Relaxed structures from a DFT study of the step O-H* + O-MoCl4* → (O)2MoCl3* + HCl (earlier: MoCl5 binds at O-H and loses Cl as HCl) on amorphous SiO2 with 4.1 OH per nm²

They can include metastable forms, forms that only their symmetry keeps from distorting, and reference structures, such as a clean host or a free molecule. Many lattices were held, and may come from another functional. Learned potentials proposed many of the starting structures, and made any amorphous part.

A slab (4 Cl, 11 H, 1 Mo, 60 O and 29 Si atoms, net moment 1 μB), relaxed in r2SCAN+rVV10 with the first 34 atoms held:
105
Lattice="12.0481 0 0 -0.1842 12.0409 0 0 0 23" pbc="T T F"
H 6.495 8.504 4.75
H 5.891 4.253 4.939
H 1.397 2.37 4.971
H 11.44 11.547 4.986
O 0.269 11.591 5.368
O 0.771 2.226 5.683
O 8.161 3.645 5.842
H 10.633 4.226 5.962
Si 6.606 3.958 6.186
Si 6.571 8.685 6.199
Si 0.771 0.764 6.404
O 7.192 10.182 6.494
H 2.94 4.14 6.634
Si 9.444 3.98 6.777
O 7.549 7.546 6.842
O 5.076 8.57 6.836
O 5.941 2.668 6.897
O 2.237 0.405 6.96
O 6.488 5.182 7.231
O 9.145 0.083 7.454
O 11.695 0.874 7.534
O 9.067 5.368 7.56
O 3.884 10.753 7.625
O 9.703 2.679 7.701
Si 7.654 6.183 7.718
Si 7.948 10.878 7.75
Si 3.326 0.06 8.097
Si 10.2 1.178 8.051
Si 4.285 9.267 8.062
O 8.806 9.659 8.397
O 2.968 8.441 8.585
O 6.863 11.426 8.851
O 5.329 9.28 9.312
O 2.308 11.819 9.435
Si 3.011 4.294 8.079
O 3.015 5.891 8.204
O 4.473 1.163 8.41
Si 5.361 2.516 8.416
O 4.38 3.747 8.741
O 1.801 3.595 8.903
O 7.302 6.424 9.28
Si 2.856 7.019 9.318
O 6.532 2.632 9.549
O 10.327 1.081 9.655
O 1.411 6.789 10.021
Si 9.206 9.474 9.963
O 10.696 9.982 10.248
O 11.725 3.26 10.296
O 4.138 7.027 10.326
Si 1.293 3.306 10.418
O 9.044 3.167 10.532
O 9 7.954 10.456
Si 7.102 11.467 10.467
Si 10.454 2.341 10.676
Si 7.646 7.096 10.698
Si 4.954 8.407 10.663
O 7.907 0.86 10.841
Si 7.602 2.441 10.75
O 8.195 10.362 10.842
Si 2.006 0.281 10.89
O 1.953 1.916 10.966
O 0.332 11.781 11.108
O 6.401 7.998 11.251
O 1.686 4.572 11.391
Si 1.176 6.121 11.484
O 5.867 11.243 11.49
O 3.951 9.247 11.605
Si 11.419 10.581 11.566
O 7.932 6.024 11.878
O 2.758 11.623 12.017
O 11.697 6.157 12.057
O 0.218 9.317 12.126
O 10.727 1.814 12.165
O 7.117 2.821 12.261
O 1.951 7.169 12.47
O 10.371 11.242 12.621
Si 3.359 10.279 12.709
Si 1.166 8.457 13.122
Si 5.961 11.244 13.147
Si 10.312 0.687 13.257
Si 8.283 6.386 13.419
Si 7.37 1.85 13.548
O 9.706 7.151 13.467
O 6.222 0.74 13.628
O 8.779 1.084 13.628
Si 11.217 6.601 13.556
O 2.28 9.493 13.64
O 7.208 10.412 13.72
O 4.555 10.682 13.695
H 7.176 9.446 13.777
O 7.193 7.358 14.1
O 8.492 4.953 14.243
O 0.143 7.746 14.18
H 9.457 4.778 14.38
O 11.202 5.233 14.455
O 11.227 0.763 14.579
H 6.468 6.941 14.595
O 7.194 2.773 14.899
H 10.959 1.399 15.253
H 11.422 5.245 15.392
Cl 5.529 5.175 15.581
Mo 7.539 4.076 16.119
Cl 9.673 3.095 16.495
Cl 8.373 6.018 17.011
Cl 6.678 3.206 17.992

A slab (4 Cl, 11 H, 1 Mo, 60 O and 29 Si atoms, net moment 1 μB), relaxed in rev-vdW-DF2 with the first 34 atoms held:
105
Lattice="12.0481 0 0 -0.1842 12.0409 0 0 0 23" pbc="T T F"
H 6.495 8.504 4.75
H 5.891 4.253 4.939
H 1.397 2.37 4.971
H 11.44 11.547 4.986
O 0.269 11.591 5.368
O 0.771 2.226 5.683
O 8.161 3.645 5.842
H 10.633 4.226 5.962
Si 6.606 3.958 6.186
Si 6.571 8.685 6.199
Si 0.771 0.764 6.404
O 7.192 10.182 6.494
H 2.94 4.14 6.634
Si 9.444 3.98 6.777
O 7.549 7.546 6.842
O 5.076 8.57 6.836
O 5.941 2.668 6.897
O 2.237 0.405 6.96
O 6.488 5.182 7.231
O 9.145 0.083 7.454
O 11.695 0.874 7.534
O 9.067 5.368 7.56
O 3.884 10.753 7.625
O 9.703 2.679 7.701
Si 7.654 6.183 7.718
Si 7.948 10.878 7.75
Si 3.326 0.06 8.097
Si 10.2 1.178 8.051
Si 4.285 9.267 8.062
O 8.806 9.659 8.397
O 2.968 8.441 8.585
O 6.863 11.426 8.851
O 5.329 9.28 9.312
O 2.308 11.819 9.435
Si 2.994 4.29 8.082
O 2.948 5.898 8.194
O 4.478 1.167 8.431
Si 5.362 2.533 8.431
O 4.382 3.778 8.763
O 1.786 3.559 8.902
O 7.294 6.407 9.295
Si 2.834 7.019 9.335
O 6.537 2.656 9.57
O 10.326 1.078 9.671
Si 9.222 9.463 9.97
O 1.385 6.818 10.069
O 11.725 3.277 10.328
O 4.143 6.997 10.329
O 10.722 9.979 10.254
Si 1.304 3.301 10.444
O 9.029 7.929 10.468
Si 7.102 11.462 10.482
O 9.043 3.192 10.57
Si 10.453 2.342 10.708
Si 7.656 7.078 10.722
Si 4.954 8.394 10.673
Si 7.595 2.456 10.791
Si 2.031 0.274 10.915
O 7.908 0.864 10.879
O 8.206 10.351 10.864
O 1.984 1.917 11.008
O 0.347 11.778 11.155
O 6.41 7.999 11.277
O 1.716 4.572 11.418
Si 1.175 6.119 11.536
O 5.866 11.223 11.521
O 3.929 9.219 11.625
Si 11.423 10.569 11.604
O 7.931 6.003 11.921
O 11.686 6.136 12.121
O 2.8 11.627 12.05
O 10.737 1.816 12.208
O 0.207 9.284 12.172
O 7.095 2.84 12.31
O 1.965 7.15 12.544
O 10.363 11.228 12.668
Si 3.373 10.262 12.752
Si 1.166 8.447 13.193
Si 5.987 11.22 13.192
Si 10.315 0.686 13.312
Si 8.257 6.384 13.479
O 9.688 7.165 13.535
Si 7.353 1.86 13.607
Si 11.204 6.591 13.629
O 6.206 0.731 13.676
O 8.778 1.099 13.699
O 2.276 9.504 13.709
O 7.258 10.402 13.766
O 4.585 10.625 13.752
H 7.204 9.427 13.858
O 7.151 7.369 14.148
O 8.47 4.953 14.33
O 0.143 7.736 14.27
H 9.45 4.792 14.479
O 11.166 5.211 14.538
O 11.246 0.755 14.64
H 6.418 6.937 14.645
O 7.149 2.777 14.971
H 10.967 1.388 15.328
H 11.421 5.224 15.477
Cl 5.484 5.2 15.647
Mo 7.491 4.085 16.207
Cl 9.615 3.091 16.617
Cl 8.319 6.027 17.115
Cl 6.591 3.209 18.069

A slab (4 Cl, 11 H, 1 Mo, 60 O and 29 Si atoms, net moment 1 μB), relaxed in PBEsol with the first 34 atoms held:
105
Lattice="12.0481 0 0 -0.1842 12.0409 0 0 0 23" pbc="T T F"
H 6.495 8.504 4.75
H 5.891 4.253 4.939
H 1.397 2.37 4.971
H 11.44 11.547 4.986
O 0.269 11.591 5.368
O 0.771 2.226 5.683
O 8.161 3.645 5.842
H 10.633 4.226 5.962
Si 6.606 3.958 6.186
Si 6.571 8.685 6.199
Si 0.771 0.764 6.404
O 7.192 10.182 6.494
H 2.94 4.14 6.634
Si 9.444 3.98 6.777
O 7.549 7.546 6.842
O 5.076 8.57 6.836
O 5.941 2.668 6.897
O 2.237 0.405 6.96
O 6.488 5.182 7.231
O 9.145 0.083 7.454
O 11.695 0.874 7.534
O 9.067 5.368 7.56
O 3.884 10.753 7.625
O 9.703 2.679 7.701
Si 7.654 6.183 7.718
Si 7.948 10.878 7.75
Si 3.326 0.06 8.097
Si 10.2 1.178 8.051
Si 4.285 9.267 8.062
O 8.806 9.659 8.397
O 2.968 8.441 8.585
O 6.863 11.426 8.851
O 5.329 9.28 9.312
O 2.308 11.819 9.435
Si 3.001 4.292 8.09
O 2.973 5.899 8.198
O 4.476 1.167 8.413
Si 5.362 2.528 8.425
O 4.385 3.769 8.764
O 1.791 3.579 8.915
O 7.303 6.405 9.294
Si 2.844 7.019 9.336
O 6.533 2.634 9.564
O 10.333 1.073 9.664
Si 9.21 9.466 9.971
O 1.395 6.805 10.058
O 11.721 3.274 10.324
O 4.139 7.007 10.338
O 10.707 9.976 10.268
Si 1.296 3.304 10.445
O 9.022 7.933 10.458
Si 7.099 11.456 10.48
O 9.043 3.177 10.558
Si 10.453 2.334 10.698
Si 7.654 7.085 10.717
Si 4.953 8.401 10.669
Si 7.6 2.436 10.774
Si 2.018 0.275 10.906
O 7.919 0.851 10.865
O 8.192 10.342 10.868
O 1.966 1.915 11
O 0.339 11.771 11.134
O 6.404 7.995 11.267
O 1.705 4.568 11.425
Si 1.186 6.12 11.528
O 5.864 11.237 11.521
O 3.945 9.232 11.627
Si 11.421 10.57 11.604
O 7.935 6.026 11.925
O 2.78 11.627 12.04
O 11.702 6.143 12.116
O 10.742 1.808 12.193
O 0.21 9.29 12.167
O 7.094 2.825 12.285
O 1.977 7.156 12.526
Si 3.369 10.274 12.74
O 10.382 11.231 12.68
Si 1.175 8.447 13.172
Si 5.975 11.231 13.189
Si 10.32 0.69 13.304
Si 8.278 6.413 13.474
O 9.708 7.195 13.504
Si 7.363 1.856 13.581
Si 11.215 6.614 13.612
O 6.214 0.736 13.684
O 8.777 1.085 13.669
O 2.282 9.501 13.692
O 4.561 10.667 13.747
O 7.219 10.387 13.771
H 7.154 9.41 13.86
O 7.175 7.389 14.154
O 8.518 4.993 14.327
O 0.164 7.738 14.26
H 9.516 4.877 14.485
O 11.138 5.246 14.536
O 11.221 0.79 14.645
H 6.49 6.927 14.702
O 7.193 2.809 14.924
H 10.895 1.43 15.311
H 11.42 5.254 15.468
Cl 5.596 5.256 15.691
Mo 7.573 4.09 16.163
Cl 9.675 3.069 16.539
Cl 8.44 5.977 17.12
Cl 6.691 3.191 18.007

A slab (3 Cl, 10 H, 1 Mo, 60 O and 29 Si atoms, net moment 1 μB), relaxed in r2SCAN+rVV10 with the first 34 atoms held:
103
Lattice="12.0481 0 0 -0.1842 12.0409 0 0 0 23" pbc="T T F"
H 6.495 8.504 4.75
H 5.891 4.253 4.939
H 1.397 2.37 4.971
H 11.44 11.547 4.986
O 0.269 11.591 5.368
O 0.771 2.226 5.683
O 8.161 3.645 5.842
H 10.633 4.226 5.962
Si 6.606 3.958 6.186
Si 6.571 8.685 6.199
Si 0.771 0.764 6.404
O 7.192 10.182 6.494
H 2.94 4.14 6.634
Si 9.444 3.98 6.777
O 7.549 7.546 6.842
O 5.076 8.57 6.836
O 5.941 2.668 6.897
O 2.237 0.405 6.96
O 6.488 5.182 7.231
O 9.145 0.083 7.454
O 11.695 0.874 7.534
O 9.067 5.368 7.56
O 3.884 10.753 7.625
O 9.703 2.679 7.701
Si 7.654 6.183 7.718
Si 7.948 10.878 7.75
Si 3.326 0.06 8.097
Si 10.2 1.178 8.051
Si 4.285 9.267 8.062
O 8.806 9.659 8.397
O 2.968 8.441 8.585
O 6.863 11.426 8.851
O 5.329 9.28 9.312
O 2.308 11.819 9.435
Si 3.001 4.293 8.077
O 2.998 5.891 8.191
O 4.472 1.165 8.41
Si 5.355 2.521 8.415
O 4.375 3.752 8.738
O 1.796 3.585 8.901
O 7.324 6.406 9.295
Si 2.846 7.014 9.311
O 6.519 2.64 9.558
O 10.313 1.076 9.656
O 1.406 6.784 10.015
Si 9.218 9.482 9.962
O 11.726 3.243 10.306
O 4.14 7.011 10.305
O 10.706 9.988 10.254
Si 1.296 3.303 10.423
O 9.034 3.165 10.511
O 8.997 7.967 10.458
Si 7.097 11.459 10.462
Si 4.941 8.397 10.649
Si 10.444 2.34 10.674
Si 7.649 7.103 10.709
Si 7.595 2.45 10.752
O 8.214 10.381 10.839
Si 2.013 0.278 10.896
O 7.863 0.862 10.875
O 1.961 1.913 10.969
O 0.338 11.784 11.13
O 6.387 7.993 11.241
O 1.691 4.572 11.383
Si 1.181 6.124 11.488
O 5.85 11.181 11.451
O 3.923 9.226 11.583
Si 11.425 10.577 11.582
O 7.944 6.102 11.958
O 2.776 11.618 12.018
O 11.715 6.168 12.07
O 0.222 9.316 12.139
O 10.677 1.813 12.168
O 7.15 2.845 12.281
O 1.977 7.176 12.451
O 10.367 11.238 12.634
Si 3.356 10.258 12.699
Si 1.173 8.442 13.128
Si 5.958 11.212 13.104
Si 10.293 0.682 13.262
O 6.155 0.729 13.52
Si 7.336 1.791 13.51
Si 8.296 6.631 13.455
O 9.774 7.249 13.501
Si 11.241 6.566 13.595
O 2.281 9.49 13.642
O 8.758 1.073 13.666
H 7.336 9.535 13.75
O 7.259 10.505 13.698
O 4.58 10.612 13.676
O 7.292 7.793 13.995
H 6.381 7.505 14.141
O 0.186 7.723 14.193
O 11.295 5.208 14.449
O 8.325 5.389 14.516
O 11.225 0.769 14.573
Cl 5.428 5.27 14.673
O 7.05 2.641 14.92
H 11.112 1.523 15.159
H 10.691 5.003 15.174
Mo 7.333 4.266 15.594
Cl 9.388 3.691 16.588
Cl 6.542 4.765 17.65

A slab (3 Cl, 10 H, 1 Mo, 60 O and 29 Si atoms, net moment 1 μB), relaxed in rev-vdW-DF2 with the first 34 atoms held:
103
Lattice="12.0481 0 0 -0.1842 12.0409 0 0 0 23" pbc="T T F"
H 6.495 8.504 4.75
H 5.891 4.253 4.939
H 1.397 2.37 4.971
H 11.44 11.547 4.986
O 0.269 11.591 5.368
O 0.771 2.226 5.683
O 8.161 3.645 5.842
H 10.633 4.226 5.962
Si 6.606 3.958 6.186
Si 6.571 8.685 6.199
Si 0.771 0.764 6.404
O 7.192 10.182 6.494
H 2.94 4.14 6.634
Si 9.444 3.98 6.777
O 7.549 7.546 6.842
O 5.076 8.57 6.836
O 5.941 2.668 6.897
O 2.237 0.405 6.96
O 6.488 5.182 7.231
O 9.145 0.083 7.454
O 11.695 0.874 7.534
O 9.067 5.368 7.56
O 3.884 10.753 7.625
O 9.703 2.679 7.701
Si 7.654 6.183 7.718
Si 7.948 10.878 7.75
Si 3.326 0.06 8.097
Si 10.2 1.178 8.051
Si 4.285 9.267 8.062
O 8.806 9.659 8.397
O 2.968 8.441 8.585
O 6.863 11.426 8.851
O 5.329 9.28 9.312
O 2.308 11.819 9.435
Si 2.991 4.29 8.081
O 2.923 5.896 8.197
O 4.477 1.171 8.432
Si 5.361 2.536 8.433
O 4.385 3.787 8.759
O 1.794 3.534 8.894
O 7.309 6.4 9.302
Si 2.819 7.019 9.339
O 6.525 2.66 9.591
O 10.322 1.078 9.67
Si 9.229 9.467 9.968
O 1.376 6.816 10.081
O 10.731 9.979 10.248
O 11.734 3.276 10.323
O 4.139 6.99 10.32
Si 1.315 3.293 10.44
O 9.043 3.197 10.548
O 9.032 7.937 10.47
Si 7.102 11.46 10.479
Si 10.455 2.352 10.694
Si 7.662 7.084 10.728
Si 4.947 8.389 10.665
Si 7.601 2.463 10.797
Si 2.034 0.265 10.92
O 7.893 0.867 10.9
O 8.217 10.363 10.861
O 1.984 1.908 11.015
O 0.351 11.769 11.166
O 6.404 7.999 11.264
O 1.744 4.564 11.403
O 5.855 11.205 11.5
Si 1.183 6.105 11.551
O 3.922 9.208 11.62
Si 11.435 10.548 11.606
O 7.938 6.052 11.962
O 2.805 11.618 12.054
O 10.722 1.82 12.194
O 11.713 6.083 12.167
O 0.217 9.267 12.168
O 7.156 2.848 12.342
O 1.985 7.141 12.544
O 10.363 11.207 12.666
Si 3.368 10.246 12.753
Si 1.161 8.419 13.202
Si 5.989 11.207 13.168
Si 10.351 0.672 13.29
Si 8.221 6.499 13.518
O 6.207 0.727 13.634
Si 7.392 1.808 13.592
O 9.723 7.099 13.635
O 8.822 1.076 13.739
Si 11.231 6.492 13.699
O 2.273 9.489 13.71
O 7.29 10.456 13.744
O 4.596 10.604 13.742
H 7.322 9.469 13.798
O 7.247 7.719 14.043
O 0.152 7.706 14.272
H 6.386 7.424 14.402
O 8.041 5.202 14.479
O 11.353 0.737 14.571
O 11.322 5.141 14.604
H 11.448 1.584 15.036
O 7.165 2.677 15.014
H 10.746 5.082 15.392
Cl 5.402 5.604 15.636
Mo 7.219 4.227 15.909
Cl 9.156 4.627 17.078
Cl 6.283 3.564 17.901

A slab (3 Cl, 10 H, 1 Mo, 60 O and 29 Si atoms, net moment 1 μB), relaxed in PBEsol with the first 34 atoms held:
103
Lattice="12.0481 0 0 -0.1842 12.0409 0 0 0 23" pbc="T T F"
H 6.495 8.504 4.75
H 5.891 4.253 4.939
H 1.397 2.37 4.971
H 11.44 11.547 4.986
O 0.269 11.591 5.368
O 0.771 2.226 5.683
O 8.161 3.645 5.842
H 10.633 4.226 5.962
Si 6.606 3.958 6.186
Si 6.571 8.685 6.199
Si 0.771 0.764 6.404
O 7.192 10.182 6.494
H 2.94 4.14 6.634
Si 9.444 3.98 6.777
O 7.549 7.546 6.842
O 5.076 8.57 6.836
O 5.941 2.668 6.897
O 2.237 0.405 6.96
O 6.488 5.182 7.231
O 9.145 0.083 7.454
O 11.695 0.874 7.534
O 9.067 5.368 7.56
O 3.884 10.753 7.625
O 9.703 2.679 7.701
Si 7.654 6.183 7.718
Si 7.948 10.878 7.75
Si 3.326 0.06 8.097
Si 10.2 1.178 8.051
Si 4.285 9.267 8.062
O 8.806 9.659 8.397
O 2.968 8.441 8.585
O 6.863 11.426 8.851
O 5.329 9.28 9.312
O 2.308 11.819 9.435
Si 2.998 4.292 8.09
O 2.954 5.897 8.2
O 4.475 1.17 8.414
Si 5.36 2.531 8.427
O 4.388 3.778 8.761
O 1.796 3.559 8.908
O 7.32 6.398 9.301
Si 2.831 7.019 9.34
O 6.519 2.634 9.586
O 10.325 1.073 9.665
Si 9.221 9.47 9.967
O 1.387 6.802 10.069
O 11.728 3.272 10.32
O 4.137 7 10.33
O 10.721 9.978 10.252
Si 1.305 3.3 10.443
O 9.039 3.181 10.533
O 9.03 7.941 10.459
Si 7.099 11.45 10.477
Si 10.451 2.345 10.684
Si 7.662 7.094 10.722
Si 4.947 8.396 10.662
Si 7.604 2.44 10.781
Si 2.02 0.27 10.909
O 7.9 0.85 10.894
O 8.209 10.354 10.864
O 1.969 1.91 11.006
O 0.338 11.774 11.144
O 6.401 7.997 11.254
O 1.726 4.562 11.413
Si 1.188 6.111 11.544
O 5.855 11.206 11.499
O 3.936 9.221 11.621
Si 11.432 10.554 11.598
O 7.948 6.075 11.963
O 2.783 11.619 12.042
O 10.715 1.818 12.184
O 11.723 6.104 12.16
O 0.223 9.282 12.157
O 7.156 2.83 12.32
O 1.993 7.153 12.524
Si 3.361 10.258 12.739
O 10.371 11.21 12.664
Si 1.167 8.427 13.179
Si 5.98 11.199 13.164
Si 10.353 0.672 13.279
Si 8.245 6.523 13.511
O 6.221 0.715 13.639
Si 7.399 1.796 13.567
O 9.743 7.125 13.618
O 8.826 1.068 13.731
Si 11.246 6.514 13.691
O 2.277 9.491 13.694
O 7.248 10.412 13.748
O 4.57 10.643 13.737
H 7.258 9.419 13.809
O 7.251 7.714 14.052
O 0.167 7.724 14.258
O 8.093 5.223 14.475
H 6.472 7.366 14.541
O 11.348 0.745 14.559
O 11.337 5.178 14.604
H 11.428 1.593 15.024
O 7.175 2.702 14.966
H 10.712 5.088 15.357
Cl 5.552 5.668 15.76
Mo 7.312 4.218 15.888
Cl 9.296 4.496 16.98
Cl 6.446 3.552 17.893
